Relaxed structures from a DFT study of N on O's site in amorphous In-Ga oxide (In:Ga = 2:1)

They can include metastable forms and reference structures, such as a clean host or a free molecule. Learned potentials proposed many of the starting structures, and made any amorphous part.

A periodic cell (Ga24In48NO107, charge -1), relaxed in HSE06:
180
Lattice="13.2038 0 0 0 13.2038 0 0 0 13.2038" pbc="T T T"
O 12.057 0.305 0.022
N 0.683 2.515 0
In 4.056 5.551 0.047
O 10.993 3.023 0.147
O 0.002 5.843 0.09
In 2.393 1.446 0.241
O 8.319 7.496 0.212
In 7.216 9.15 0.158
In 7.624 5.461 0.295
In 5.577 2.449 0.418
O 9.968 5.523 0.428
O 8.891 0.635 0.462
Ga 4.655 10.891 0.603
O 2.885 10.335 0.731
O 5.696 4.441 0.763
In 12.361 10.165 0.904
Ga 12.377 1.972 0.987
In 10.274 7.498 0.951
O 8.286 3.556 1.072
Ga 1.81 11.798 1.129
In 10.446 12.623 1.115
O 12.116 8.223 1.303
Ga 2.852 8.609 1.344
O 6.319 0.817 1.533
O 3.917 2.197 1.79
O 2.484 0.058 2.044
O 6.592 6.526 1.963
In 0.002 6.573 1.996
In 10.074 4.195 2.134
O 3.645 5.13 2.147
O 0.546 11.095 2.216
O 7.25 9.407 2.3
O 11.057 10.974 2.388
O 4.996 11.261 2.386
O 11.812 0.627 2.468
O 1.441 8.135 2.476
O 8.833 12.389 2.642
In 8.054 1.064 2.679
O 11.943 3.14 2.653
Ga 5.574 5.208 2.732
O 11.36 5.887 2.666
O 4.086 8.362 2.686
In 4.721 0.079 2.789
Ga 3.081 3.482 2.849
O 9.542 8.236 2.86
Ga 7.823 7.467 2.976
In 9.093 10.375 2.954
O 1.544 2.562 3.326
O 1.223 5.486 3.333
O 9.449 2.379 3.417
O 8.729 5.723 3.429
O 6.603 3.962 3.642
In 2.935 6.771 3.618
In 12.402 12.107 3.635
Ga 1.998 0.823 3.727
In 5.5 9.604 3.703
Ga 11.131 1.722 3.858
O 6.305 0.684 4.205
In 0.069 3.926 4.158
In 0.842 9.272 4.175
O 4.766 6.024 4.268
O 3.531 0.197 4.537
O 3.888 3.342 4.501
In 10.552 6.571 4.454
O 6.989 8.078 4.575
Ga 7.983 4.648 4.849
O 0.778 13.176 4.774
In 5.77 2.562 4.934
O 12.296 7.96 4.869
O 12.59 10.511 4.894
O 11.192 0.045 5.002
O 9.667 10.422 4.972
O 6.642 10.955 5.018
O 2.401 10.308 5.091
O 12.08 2.511 5.318
O 12.127 5.28 5.343
O 1.949 7.675 5.259
Ga 5.638 6.946 5.595
O 4.752 8.592 5.648
Ga 11.215 9.361 5.557
Ga 6.789 12.693 5.619
O 9.561 5.075 5.745
O 8.399 0.351 5.94
O 7.553 3.066 5.931
In 7.934 9.483 5.919
O 9.768 7.966 5.983
O 1.377 4.474 6.071
O 7.062 5.814 6.136
In 0.368 6.556 6.068
In 2.454 12.153 6.134
In 3.396 4.213 6.324
In 9.96 12.187 6.34
In 12.686 0.711 6.446
Ga 3.12 9.073 6.381
In 11.05 3.968 6.729
O 4.957 2.855 6.927
O 4.607 5.806 6.962
Ga 8.361 1.861 7.159
O 11.213 10.235 7.209
O 8.476 11.065 7.334
O 5.955 13.11 7.257
O 3.048 0.572 7.41
In 8.819 6.596 7.378
O 3.345 10.668 7.434
O 10.122 2.291 7.545
O 0.736 12.357 7.465
O 0.572 1.927 7.719
Ga 4.695 1.172 7.764
Ga 0.944 3.702 7.822
In 6.234 4.51 7.783
O 7.722 8.478 7.78
O 13.158 7.236 7.938
O 2.662 8.015 7.874
O 11.289 12.963 7.865
O 12.571 4.476 8.115
O 10.085 5.155 8.283
O 2.617 4.236 8.454
In 9.697 9.604 8.506
O 7.492 3.062 8.579
In 12.531 11.257 8.588
O 8.343 0.58 8.705
In 3.779 6.446 8.783
In 7.221 11.959 8.828
O 7.47 5.813 8.906
In 1.565 0.511 8.967
O 10.134 7.688 9.15
Ga 1.196 8.046 9.095
O 5.754 10.446 9.097
Ga 3.929 10.71 9.135
In 11.794 6.097 9.206
In 10.417 1.164 9.32
Ga 6.821 8.897 9.404
O 4.898 1.715 9.553
O 0.61 9.759 9.552
O 5.03 4.881 9.662
O 5.312 7.707 9.666
In 8.865 4.443 9.837
O 8.264 10.339 9.911
O 3.142 12.339 9.896
O 11.108 10.366 9.956
In 7.142 1.704 10.102
O 1.876 2.082 10.349
In 3.571 3.376 10.297
O 2.45 7.078 10.299
O 0.172 12.428 10.312
O 12.174 1.669 10.536
O 13.047 7.225 10.538
O 9.235 2.542 10.635
Ga 6.405 6.197 10.553
O 3.276 9.878 10.657
O 6.53 12.909 10.652
O 7.645 7.814 10.763
O 10.351 5.702 10.898
Ga 9.449 7.398 10.903
O 10.295 12.928 10.87
O 13.056 4.426 10.962
In 4.476 0.147 11.102
In 12.264 9.052 11.105
In 1.626 11.1 11.177
Ga 0.355 2.661 11.327
Ga 12.048 0.035 11.439
In 9.607 10.989 11.4
O 7.547 4.963 11.462
In 4.107 8.205 11.502
In 1.233 5.945 11.641
O 2.865 4.613 11.869
O 10.454 8.448 12.029
O 5.381 6.636 12.1
O 6.976 1.837 12.182
O 4.058 1.902 12.192
In 11.575 4.846 12.443
O 0.386 9.953 12.419
In 9.061 2.453 12.702
O 1.991 12.595 12.692
O 8.007 11.013 12.836
O 5.264 9.422 12.92
O 10.933 11.093 12.934
O 5.03 12.434 12.931
In 7.119 12.904 12.871
O 2.892 7.386 13.169
